Relaxed structures from a DFT study of these cases:
- Ti on Zn's site with added H near the interface of amorphous HfO2 on amorphous InGaZn4O7
- Ti on Zn's site near the interface of amorphous HfO2 on amorphous InGaZn4O7

They can include metastable forms and reference structures, such as a clean host or a free molecule. Learned potentials proposed many of the starting structures, and made any amorphous part.

A periodic cell (Ga11HHf40In11O157TiZn43, net moment 1 μB), relaxed in r2SCAN:
264
Lattice="11 0 0 0 11 0 0 0 26.5684" pbc="T T T"
O 4.399 8.608 0.081
O 2.96 6.457 0.624
O 10.945 7.118 0.553
In 1.476 2.542 0.852
O 6.753 8.975 0.933
O 9.707 9.492 0.901
Zn 7.325 7.119 1.125
Zn 0.113 10.818 1.059
O 1.888 9.999 1.234
O 6.162 5.559 1.307
Zn 2.872 8.377 1.411
Zn 5.877 1.807 1.47
O 1.274 4.502 1.464
O 5.17 10.985 1.506
In 7.974 10.513 1.61
O 10.843 1.591 2.017
Zn 4.409 6.004 1.975
Zn 3.31 0.067 2.104
Zn 10.149 7.915 2.199
O 7.781 1.46 2.287
O 2.611 1.857 2.471
Zn 5.512 9.154 2.534
O 5.364 3.269 2.586
O 8.886 4.145 2.657
Zn 6.907 4.375 2.698
Ga 9.277 2.38 2.769
O 8.398 7.259 2.792
O 4.197 7.81 2.839
Zn 1.438 5.188 3.223
O 3.424 5.426 3.598
O 7.019 9.969 3.596
Zn 0.956 1.846 3.72
O 0.079 6.526 3.65
In 3.709 3.219 3.763
O 10.223 9.188 3.93
O 3.952 10.569 3.966
In 9.027 5.708 4.135
Zn 5.743 0.224 4.423
O 1.68 3.537 4.431
Zn 8.168 8.674 4.446
O 9.921 1.894 4.509
O 2.15 8.368 4.524
O 7.08 4.875 4.617
Ga 3.575 7.051 4.598
Zn 10.082 10.959 4.726
Ga 0.371 7.965 4.787
O 4.999 2.052 5.045
O 1.245 0.319 5.087
Ga 2.7 10.038 5.143
Zn 6.358 3.35 5.476
O 8.249 7.202 5.682
O 5.034 7.416 5.667
Zn 1.027 4.693 5.919
O 10.03 4.972 5.889
Zn 9.531 3.071 6.115
Zn 6.497 6.153 6.069
O 8.86 10.433 6.141
O 2.367 6.106 6.222
O 5.949 10.836 6.423
Ga 1.161 1.36 6.646
O 0.08 7.949 6.598
Zn 4.638 1.322 6.796
O 7.742 2.418 6.76
Zn 5.289 8.962 6.807
O 0.423 2.996 6.94
O 5.371 4.515 6.852
O 3.206 9.497 6.873
Ga 7.628 0.505 6.977
In 9.445 6.58 7.347
Zn 10.144 9.562 7.348
O 2.816 1.156 7.448
Zn 3.732 5.319 7.419
Zn 2.028 7.668 7.553
O 0.163 0.236 7.737
O 7.629 5.539 8.009
In 6.594 3.662 8.414
O 6.296 8.366 8.414
O 5.188 2.075 8.523
Ga 2.584 10.457 8.463
Zn 0.632 3.936 8.716
O 3.663 6.899 8.683
O 7.612 0.279 8.805
O 10.73 5.662 8.789
O 9.334 8.42 8.756
O 2.594 4.17 8.876
O 1.475 9.021 8.942
Zn 3.277 2.373 9.195
Ga 0.186 0.941 9.449
O 4.165 10.322 9.534
Zn 5.696 0.578 9.61
In 6.651 6.483 9.597
Zn 4.554 8.413 9.559
O 10.689 2.63 9.803
In 7.603 9.357 9.843
O 1.979 0.742 9.894
O 5.312 4.887 10.064
In 10.809 8.965 10.275
O 7.324 3.095 10.441
In 3.269 5.547 10.405
O 10.006 10.937 10.392
Zn 8.188 1.325 10.498
Ga 10.207 5.933 10.501
H 2.3 7.169 10.497
O 8.357 6.131 10.895
O 5.995 7.989 10.944
O 3.987 2.104 11.08
O 6.739 10.993 11.182
Zn 5.522 3.358 11.359
O 0.244 7.216 11.35
O 8.842 8.918 11.517
In 3.277 10.976 11.494
Zn 8.35 4.262 11.63
O 10.34 4.53 11.712
Zn 10.726 2.613 11.755
O 1.339 9.684 11.944
Ti 2.104 7.942 12.03
O 3.729 8.983 11.973
O 2.139 4.588 12.075
Zn 2.58 2.718 12.235
Zn 9.361 10.635 12.276
O 9.068 1.606 12.351
O 3.772 6.547 12.367
Zn 8.306 7.381 12.533
Ga 5.093 7.816 12.625
O 1.002 1.73 12.934
Zn 0.509 5.43 13.042
Zn 6.306 10.944 13.06
O 5.19 3.94 13.216
O 4.345 0.462 13.337
O 6.582 7.031 13.466
O 8.224 4.152 13.585
Zn 3.491 5.011 13.588
O 1.496 7.225 13.646
Zn 0.975 10.821 13.707
O 9.606 6.659 13.863
O 10.167 9.965 13.902
O 6.68 1.692 13.989
Ga 8.385 2.336 13.955
Zn 6.5 5.091 13.975
O 3.002 2.9 14.241
Zn 10.761 8.132 14.3
O 7.132 9.656 14.305
O 10.964 4.252 14.619
O 4.558 8.301 14.603
Hf 4.898 2.266 14.715
O 2.178 9.72 14.875
Zn 4.091 10.257 14.868
Hf 1.153 2.647 14.964
O 9.43 1.554 15.257
Hf 9.295 5.249 15.315
O 3.045 5.695 15.404
Hf 2.619 7.683 15.416
Hf 8.756 10.306 15.422
Hf 6.549 7.86 15.524
O 1.011 0.834 15.601
O 7.286 5.899 15.635
O 5.098 3.773 16.047
O 4.745 0.739 16.1
O 0.687 7.814 16.082
O 8.483 8.346 16.111
O 8.211 3.745 16.223
O 7.577 0.472 16.583
O 10.323 9.928 16.626
O 1.891 3.287 16.745
O 5.339 6.608 16.949
Hf 1.361 10.272 16.88
O 5.879 9.131 17
O 9.806 6 17.096
O 2.975 8.797 17.111
Hf 3.386 4.659 17.154
Hf 8.775 2.081 17.256
Hf 6.637 4.723 17.382
Hf 10.193 7.974 17.493
Hf 5.869 0.1 17.704
O 1.99 0.694 18.086
O 10.28 3.498 18.068
Hf 4.5 7.942 18.191
O 10.2 0.991 18.295
O 7.271 2.895 18.348
O 2.974 6.282 18.309
Hf 0.938 2.297 18.507
O 4.911 4.316 18.502
O 0.52 9.269 18.616
O 7.697 5.839 18.726
O 8.83 8.666 18.917
O 7.498 0.317 19.044
O 4.733 9.906 18.98
O 5.107 1.519 19.215
O 2.336 3.838 19.151
Hf 9.595 5.126 19.173
O 0.209 6.724 19.204
Hf 9.338 10.626 19.605
O 5.65 7.432 19.824
Hf 4.206 3.259 20.087
Hf 1.814 5.68 20.086
Hf 7.687 7.7 20.288
Hf 7.228 2.036 20.36
O 8.674 3.664 20.395
Hf 1.133 8.858 20.434
O 0.667 2.014 20.5
Hf 4.389 0.01 20.582
O 2.739 7.571 20.638
O 2.428 10.368 20.637
O 10.97 4.669 20.733
O 9.007 1.163 20.852
O 8.985 6.405 20.936
O 10.883 10.378 21.042
O 5.901 3.461 21.107
O 3.369 1.712 21.205
O 3.53 4.965 21.198
O 8.359 9.534 21.276
O 6.184 0.547 21.447
Hf 10.057 2.777 21.564
Hf 4.709 7.394 21.679
Hf 1.608 0.79 21.901
O 4.744 9.459 21.884
O 10.976 7.979 22.034
O 6.735 7.987 22.15
O 1.399 5.92 22.315
Hf 10.198 5.921 22.499
O 5.74 5.897 22.621
O 7.824 2.553 22.658
Hf 6.637 10.041 22.709
O 1.685 3.156 22.895
Hf 9.948 9.881 22.883
O 10.832 1.163 22.95
Hf 6.527 4.086 22.998
O 1.546 9.731 23.04
Hf 2.891 4.604 23.132
O 10.291 3.967 23.205
O 3.588 7.35 23.364
O 8.269 5.498 23.453
Hf 1.553 7.697 23.461
O 8.317 10.903 23.543
O 4.602 3.482 23.623
O 2.377 0.959 23.832
O 8.874 8.269 23.768
Hf 7.122 7.099 24.105
O 5.74 0.614 24.231
Hf 0.511 2.458 24.52
O 10.954 6.735 24.471
O 6.109 8.919 24.489
Hf 7.748 1.501 24.656
O 2.44 5.682 24.806
O 10.751 9.728 24.807
Hf 4.074 1.883 24.871
Zn 9.129 4.148 24.909
O 7.178 3.578 24.981
O 9.534 2.108 25.113
Hf 1.845 10.418 25.101
O 5.613 6.106 25.229
O 2.119 8.382 25.292
Hf 3.915 7.136 25.457
O 2.393 2.946 25.557
O 10.978 4.123 25.729
Hf 9.851 8.119 25.667
O 3.69 0.038 25.78
O 8.178 7.04 25.918
O 0.806 0.925 26.059
Hf 5.579 10.184 26.069
O 7.321 0.358 26.299
Zn 5.915 4.401 26.286
O 5.111 2.606 26.392
Hf 1.093 5.661 26.394

A periodic cell (Ga11HHf40In11O157TiZn43, charge +3), relaxed in r2SCAN:
264
Lattice="11 0 0 0 11 0 0 0 26.5684" pbc="T T T"
O 4.408 8.627 0.097
O 10.948 7.132 0.545
O 2.953 6.496 0.628
In 1.487 2.542 0.844
O 6.786 9.005 0.896
O 9.717 9.517 0.863
Zn 0.16 10.809 1.038
Zn 7.292 7.129 1.078
O 6.146 5.565 1.311
Zn 2.836 8.405 1.334
O 5.151 0.008 1.518
Zn 5.879 1.825 1.452
O 1.32 4.508 1.481
O 1.842 9.981 1.542
In 7.998 10.556 1.555
Zn 4.381 6.006 1.929
O 10.848 1.609 2.002
Zn 10.108 7.929 2.133
Zn 3.315 0.083 2.164
O 7.78 1.477 2.283
Zn 5.541 9.211 2.45
O 2.601 1.877 2.503
O 5.369 3.262 2.63
Ga 9.282 2.4 2.721
O 8.862 4.16 2.658
Zn 6.892 4.391 2.687
O 8.378 7.257 2.774
O 4.259 7.852 2.789
Zn 1.453 5.213 3.23
O 3.427 5.49 3.644
O 7.03 9.997 3.585
Zn 0.946 1.865 3.715
O 0.054 6.509 3.654
In 3.695 3.237 3.758
O 10.178 9.215 3.884
O 3.961 10.547 4.027
In 8.999 5.707 4.116
Zn 8.114 8.621 4.349
Zn 5.747 0.206 4.436
O 9.914 1.911 4.477
O 1.684 3.557 4.469
Ga 3.72 7.182 4.452
O 7.042 4.891 4.634
O 2.157 8.306 4.648
Ga 0.325 7.997 4.697
Zn 10.019 10.979 4.655
O 1.226 0.308 5.09
O 4.973 2.041 5.061
Ga 2.673 10.041 5.152
Zn 6.31 3.357 5.439
O 8.208 7.217 5.67
O 4.981 7.425 5.758
Zn 0.911 4.649 5.927
O 9.951 4.939 5.883
Zn 9.468 3.033 6.077
Zn 6.459 6.156 6.08
O 8.89 10.574 6.174
O 2.175 5.986 6.542
O 10.975 7.992 6.512
O 5.935 10.824 6.462
Ga 1.145 1.306 6.658
Zn 4.622 1.314 6.803
O 7.682 2.448 6.773
O 0.342 2.907 6.947
O 5.292 4.504 6.866
Zn 5.269 8.976 6.893
O 3.139 9.468 6.9
Ga 7.592 0.544 7.005
Zn 3.562 5.011 7.345
In 9.396 6.558 7.315
Zn 1.834 7.762 7.255
Zn 10.06 9.581 7.325
O 2.808 1.159 7.47
O 0.323 0.08 7.805
O 7.553 5.563 7.99
In 6.558 3.678 8.411
O 5.198 2.069 8.529
O 6.224 8.361 8.533
Ga 2.553 10.428 8.479
Zn 0.593 3.877 8.684
O 10.658 5.581 8.727
O 9.334 8.391 8.736
O 7.64 0.277 8.827
O 2.576 4.096 8.918
O 1.555 8.865 8.973
Zn 3.276 2.28 9.216
O 3.381 7.1 9.414
H 2.553 7.661 9.352
Ga 0.189 0.891 9.476
O 4.17 10.389 9.523
Zn 5.735 0.577 9.613
In 6.693 6.489 9.653
O 10.694 2.577 9.817
O 1.973 0.674 9.94
Zn 4.667 8.553 9.889
In 7.678 9.357 9.887
O 5.328 4.891 10.033
In 10.839 8.888 10.251
O 7.334 3.107 10.43
O 10.017 10.849 10.373
Zn 8.189 1.333 10.53
In 3.293 5.302 10.538
Ga 10.281 5.858 10.466
O 8.443 6.111 10.874
O 0.666 7.048 11.049
O 3.998 2.128 11.084
O 6.163 7.964 11.087
O 6.775 10.946 11.187
Zn 5.579 3.323 11.383
O 8.99 8.809 11.514
In 3.284 10.972 11.522
Zn 8.386 4.254 11.644
O 10.389 4.501 11.702
Zn 10.762 2.577 11.78
O 3.776 8.95 11.856
O 1.351 9.616 11.967
O 2.131 4.52 12.149
Ti 2.095 7.922 12.057
O 9.091 1.576 12.334
Zn 2.626 2.647 12.32
O 3.698 6.557 12.293
Zn 9.417 10.596 12.271
Zn 8.274 7.335 12.555
Ga 5.084 7.781 12.695
O 1.027 1.678 12.948
Zn 0.468 5.401 13.108
Zn 6.316 10.916 13.078
O 5.164 3.961 13.181
O 4.346 0.42 13.322
O 6.571 6.957 13.505
O 8.225 4.126 13.57
Zn 3.496 5.012 13.625
O 1.488 7.294 13.634
O 9.687 6.598 13.8
Zn 0.962 10.823 13.799
O 6.672 1.701 13.92
O 10.178 9.95 13.904
Ga 8.396 2.311 13.96
Zn 6.497 5.021 14.049
O 3.025 2.862 14.277
O 7.164 9.62 14.271
Zn 10.706 8.126 14.383
O 10.955 4.214 14.631
O 4.544 8.292 14.552
Hf 4.922 2.263 14.74
O 2.172 9.716 14.913
Zn 4.085 10.252 14.895
Hf 1.17 2.643 15.005
O 9.435 1.509 15.243
Hf 9.298 5.232 15.348
O 3.034 5.707 15.376
Hf 8.764 10.287 15.43
Hf 2.593 7.696 15.484
Hf 6.558 7.838 15.541
O 1.008 0.84 15.643
O 7.313 5.881 15.662
O 5.141 3.801 16.005
O 4.75 0.74 16.09
O 0.676 7.721 16.085
O 8.502 8.306 16.081
O 8.231 3.704 16.192
O 7.566 0.466 16.545
O 10.351 9.877 16.604
O 1.899 3.315 16.751
O 5.324 6.624 16.921
O 5.873 9.141 16.971
Hf 1.369 10.309 16.954
O 9.801 5.979 17.113
O 2.972 8.836 17.137
Hf 3.392 4.694 17.157
Hf 8.78 2.052 17.267
Hf 6.656 4.71 17.398
Hf 10.206 7.954 17.531
Hf 5.881 0.111 17.708
O 2.026 0.739 18.114
O 10.265 3.485 18.079
Hf 4.514 7.954 18.198
O 10.239 0.964 18.263
O 7.29 2.919 18.344
O 2.966 6.319 18.264
Hf 0.942 2.331 18.521
O 4.914 4.322 18.475
O 0.514 9.281 18.643
O 7.693 5.848 18.726
O 8.815 8.682 18.895
O 7.54 0.367 18.997
O 4.773 9.913 18.982
O 2.338 3.878 19.143
O 5.13 1.534 19.204
Hf 9.584 5.124 19.189
O 0.201 6.727 19.192
Hf 9.359 10.63 19.601
O 5.65 7.429 19.818
Hf 4.209 3.282 20.086
Hf 1.805 5.699 20.095
Hf 7.686 7.715 20.285
Hf 7.232 2.047 20.359
O 8.667 3.68 20.409
O 0.657 2.05 20.501
Hf 1.157 8.886 20.467
Hf 4.396 0.033 20.571
O 2.751 7.584 20.611
O 2.435 10.405 20.602
O 10.964 4.688 20.747
O 9.016 1.174 20.841
O 8.986 6.423 20.931
O 10.89 10.407 21.042
O 5.906 3.48 21.099
O 3.371 1.744 21.176
O 3.534 4.987 21.192
O 8.364 9.547 21.261
O 6.194 0.557 21.435
Hf 10.044 2.789 21.581
Hf 4.705 7.41 21.676
Hf 1.612 0.822 21.87
O 4.735 9.476 21.873
O 10.973 7.998 22.042
O 6.73 8.006 22.142
O 1.402 5.946 22.31
Hf 10.194 5.933 22.496
O 5.737 5.917 22.636
O 7.83 2.56 22.654
Hf 6.617 10.052 22.709
O 1.684 3.192 22.901
Hf 9.921 9.9 22.857
O 10.846 1.174 22.958
Hf 6.529 4.103 22.986
O 1.601 9.73 22.978
Hf 2.899 4.634 23.132
O 10.291 3.979 23.225
O 8.264 5.509 23.442
O 3.577 7.356 23.356
Hf 1.54 7.709 23.472
O 8.301 10.911 23.543
O 4.604 3.502 23.626
O 2.426 0.988 23.775
O 8.858 8.283 23.761
Hf 7.116 7.107 24.092
O 5.721 0.623 24.232
Hf 0.503 2.491 24.517
O 10.95 6.737 24.474
O 6.074 8.922 24.486
Hf 7.751 1.525 24.64
O 10.78 9.712 24.747
O 2.439 5.711 24.818
Hf 4.073 1.903 24.868
Zn 9.119 4.17 24.921
O 7.172 3.591 24.972
Hf 1.848 10.452 24.986
O 9.534 2.116 25.12
O 5.611 6.129 25.243
O 2.138 8.436 25.292
Hf 3.923 7.17 25.44
O 2.379 2.957 25.553
Hf 9.849 8.127 25.638
O 3.656 0.05 25.788
O 10.965 4.13 25.76
O 8.184 7.036 25.906
O 0.832 0.904 26.045
Hf 5.56 10.212 26.044
O 7.284 0.408 26.296
Zn 5.902 4.417 26.262
O 5.089 2.635 26.408
Hf 1.091 5.662 26.398

A periodic cell (Ga11HHf40In11O157TiZn43, charge +2, net moment 1 μB), relaxed in r2SCAN:
264
Lattice="11 0 0 0 11 0 0 0 26.5684" pbc="T T T"
O 4.409 8.623 0.081
O 10.944 7.128 0.54
O 2.956 6.484 0.623
In 1.479 2.546 0.848
O 6.777 9.005 0.897
O 9.71 9.512 0.859
Zn 0.139 10.817 1.041
Zn 7.291 7.131 1.085
O 6.146 5.566 1.3
Zn 2.848 8.398 1.34
O 1.858 9.993 1.43
O 5.15 0.007 1.505
Zn 5.866 1.827 1.463
O 1.309 4.511 1.478
In 7.991 10.551 1.566
Zn 4.38 5.985 1.936
O 10.837 1.61 1.996
Zn 3.307 0.084 2.146
Zn 10.105 7.923 2.138
O 7.769 1.482 2.271
O 2.592 1.873 2.5
Zn 5.534 9.211 2.461
O 5.336 3.284 2.599
O 8.852 4.163 2.647
Ga 9.27 2.403 2.724
Zn 6.879 4.388 2.689
O 8.369 7.264 2.771
O 4.251 7.845 2.778
Zn 1.439 5.213 3.234
O 3.417 5.487 3.637
O 0.044 6.518 3.637
O 7.024 9.999 3.579
Zn 0.935 1.868 3.718
In 3.687 3.235 3.769
O 10.182 9.219 3.868
O 3.955 10.541 4.003
In 8.988 5.711 4.115
Zn 5.739 0.207 4.438
Zn 8.115 8.636 4.365
O 9.906 1.911 4.472
O 1.67 3.562 4.46
Ga 3.708 7.176 4.453
O 7.031 4.892 4.624
O 2.152 8.314 4.617
Ga 0.323 7.998 4.694
Zn 10.023 10.978 4.659
O 4.975 2.041 5.049
O 1.223 0.308 5.08
Ga 2.673 10.042 5.145
Zn 6.318 3.355 5.453
O 8.206 7.217 5.663
O 4.986 7.429 5.737
Zn 0.912 4.655 5.931
O 9.951 4.943 5.875
Zn 9.469 3.037 6.08
Zn 6.455 6.154 6.084
O 8.867 10.538 6.148
O 2.191 5.997 6.52
O 10.977 7.993 6.506
O 5.926 10.822 6.455
Ga 1.142 1.308 6.653
Zn 4.623 1.323 6.802
O 7.685 2.438 6.763
O 0.342 2.913 6.941
O 5.293 4.5 6.863
Zn 5.264 8.97 6.891
O 3.137 9.462 6.89
Ga 7.591 0.533 6.992
Zn 3.556 4.993 7.341
In 9.394 6.559 7.315
Zn 1.832 7.761 7.258
Zn 10.054 9.58 7.321
O 2.806 1.149 7.46
O 0.293 0.094 7.79
O 7.555 5.563 7.98
In 6.566 3.673 8.413
O 5.19 2.071 8.531
O 6.215 8.357 8.53
Ga 2.563 10.429 8.474
Zn 0.585 3.876 8.683
O 10.666 5.588 8.727
O 9.334 8.393 8.735
O 7.641 0.274 8.816
O 2.569 4.098 8.915
O 1.549 8.878 8.964
Zn 3.272 2.283 9.216
H 2.533 7.685 9.366
Ga 0.185 0.894 9.466
O 3.359 7.122 9.451
O 4.173 10.391 9.525
Zn 5.743 0.577 9.606
In 6.69 6.484 9.65
O 10.678 2.578 9.816
O 1.971 0.679 9.93
Zn 4.671 8.553 9.886
In 7.676 9.354 9.882
O 5.32 4.891 10.043
In 10.836 8.89 10.248
O 7.335 3.106 10.441
O 10.018 10.857 10.378
Zn 8.201 1.337 10.516
In 3.284 5.306 10.54
Ga 10.286 5.864 10.466
O 8.446 6.113 10.878
O 3.991 2.129 11.093
O 0.674 7.053 11.055
O 6.164 7.968 11.092
O 6.785 10.953 11.188
Zn 5.572 3.326 11.382
O 8.991 8.813 11.521
In 3.297 10.983 11.519
Zn 8.389 4.256 11.642
O 10.392 4.504 11.706
Zn 10.759 2.577 11.775
O 3.782 8.962 11.874
O 1.356 9.622 11.977
Ti 2.105 7.93 12.057
O 2.129 4.53 12.172
O 9.094 1.577 12.342
Zn 2.617 2.655 12.321
O 3.705 6.562 12.314
Zn 9.409 10.598 12.27
Zn 8.275 7.334 12.547
Ga 5.09 7.787 12.694
O 1.019 1.688 12.961
Zn 0.471 5.402 13.108
Zn 6.325 10.923 13.072
O 5.171 3.956 13.198
O 4.359 0.432 13.335
O 6.576 6.964 13.513
O 8.236 4.133 13.581
Zn 3.504 5.015 13.63
O 1.491 7.305 13.639
O 9.686 6.603 13.81
Zn 0.971 10.823 13.784
O 6.683 1.698 13.945
O 10.18 9.959 13.91
Ga 8.404 2.315 13.957
Zn 6.507 5.029 14.04
O 3.026 2.86 14.285
O 7.159 9.626 14.286
Zn 10.712 8.133 14.371
O 10.96 4.221 14.647
O 4.548 8.295 14.567
Hf 4.925 2.261 14.74
O 2.179 9.73 14.921
Zn 4.096 10.256 14.895
Hf 1.17 2.644 15.004
O 9.433 1.518 15.254
Hf 9.301 5.237 15.349
O 3.036 5.71 15.389
Hf 8.763 10.294 15.429
Hf 2.599 7.7 15.474
Hf 6.561 7.841 15.543
O 1.002 0.845 15.651
O 7.313 5.883 15.668
O 5.136 3.796 16.021
O 4.755 0.742 16.102
O 0.678 7.742 16.088
O 8.505 8.311 16.088
O 8.233 3.715 16.209
O 7.572 0.466 16.561
O 10.344 9.888 16.612
O 1.903 3.311 16.757
O 5.329 6.619 16.931
Hf 1.368 10.306 16.945
O 5.876 9.137 16.982
O 9.808 5.984 17.118
O 2.97 8.825 17.14
Hf 3.398 4.686 17.159
Hf 8.783 2.057 17.269
Hf 6.656 4.71 17.401
Hf 10.204 7.961 17.526
Hf 5.883 0.108 17.713
O 2.027 0.729 18.117
O 10.273 3.487 18.082
Hf 4.512 7.95 18.201
O 10.237 0.97 18.272
O 7.288 2.912 18.349
O 2.972 6.308 18.28
Hf 0.947 2.324 18.52
O 4.917 4.32 18.488
O 0.508 9.287 18.641
O 7.697 5.846 18.733
O 8.816 8.679 18.899
O 7.535 0.355 19.013
O 4.768 9.909 18.986
O 5.125 1.529 19.209
O 2.343 3.867 19.151
Hf 9.591 5.125 19.189
O 0.211 6.737 19.203
Hf 9.361 10.628 19.603
O 5.653 7.427 19.82
Hf 4.211 3.274 20.09
Hf 1.813 5.695 20.095
Hf 7.689 7.709 20.285
Hf 7.236 2.044 20.365
O 8.673 3.678 20.408
O 0.666 2.04 20.502
Hf 1.152 8.874 20.458
Hf 4.396 0.026 20.576
O 2.755 7.582 20.616
O 2.436 10.392 20.609
O 10.973 4.683 20.742
O 9.021 1.173 20.843
O 8.992 6.421 20.933
O 10.895 10.4 21.044
O 5.908 3.475 21.102
O 3.373 1.733 21.189
O 3.539 4.984 21.193
O 8.369 9.544 21.264
O 6.195 0.554 21.437
Hf 10.055 2.787 21.577
Hf 4.709 7.406 21.676
Hf 1.613 0.808 21.879
O 4.739 9.472 21.878
O 10.977 7.998 22.042
O 6.734 8.003 22.14
O 1.404 5.943 22.309
Hf 10.199 5.931 22.5
O 5.743 5.913 22.627
O 7.828 2.558 22.651
Hf 6.624 10.05 22.709
O 1.688 3.19 22.9
Hf 9.928 9.897 22.861
O 10.844 1.174 22.952
Hf 6.532 4.1 22.989
O 1.602 9.732 22.997
Hf 2.901 4.631 23.132
O 10.294 3.978 23.219
O 8.268 5.506 23.443
O 3.581 7.351 23.357
Hf 1.545 7.709 23.472
O 8.307 10.911 23.54
O 4.606 3.499 23.623
O 2.401 0.988 23.795
O 8.862 8.28 23.758
Hf 7.12 7.105 24.092
O 5.728 0.62 24.225
Hf 0.512 2.48 24.517
O 10.949 6.736 24.468
O 6.087 8.922 24.482
Hf 7.752 1.52 24.643
O 2.437 5.704 24.814
O 10.776 9.714 24.756
Hf 4.073 1.9 24.866
Zn 9.127 4.162 24.918
O 7.179 3.589 24.972
Hf 1.849 10.443 25.021
O 9.537 2.114 25.113
O 5.613 6.12 25.23
O 2.132 8.419 25.294
Hf 3.924 7.157 25.441
O 2.387 2.955 25.559
Hf 9.847 8.127 25.642
O 3.668 0.048 25.777
O 10.973 4.126 25.752
O 8.181 7.039 25.906
O 0.823 0.912 26.045
Hf 5.568 10.208 26.045
O 7.299 0.392 26.288
Zn 5.91 4.411 26.266
O 5.103 2.623 26.394
Hf 1.091 5.662 26.398
